Relaxed crystal structures

Fe2Ni9Cu (P4/mmm), relaxed in r2SCAN:
{"group": "P4/mmm", "cell": {"a": 3.51, "c": 10.489}, "sites": [["Fe", "2g", 0, 0, 0.3307], ["Ni", "1c", 0.5, 0.5, 0], ["Ni", "2e", 0, 0.5, 0.5], ["Ni", "2h", 0.5, 0.5, 0.3339], ["Ni", "4i", 0, 0.5, 0.1679], ["Cu", "1a", 0, 0, 0]]}
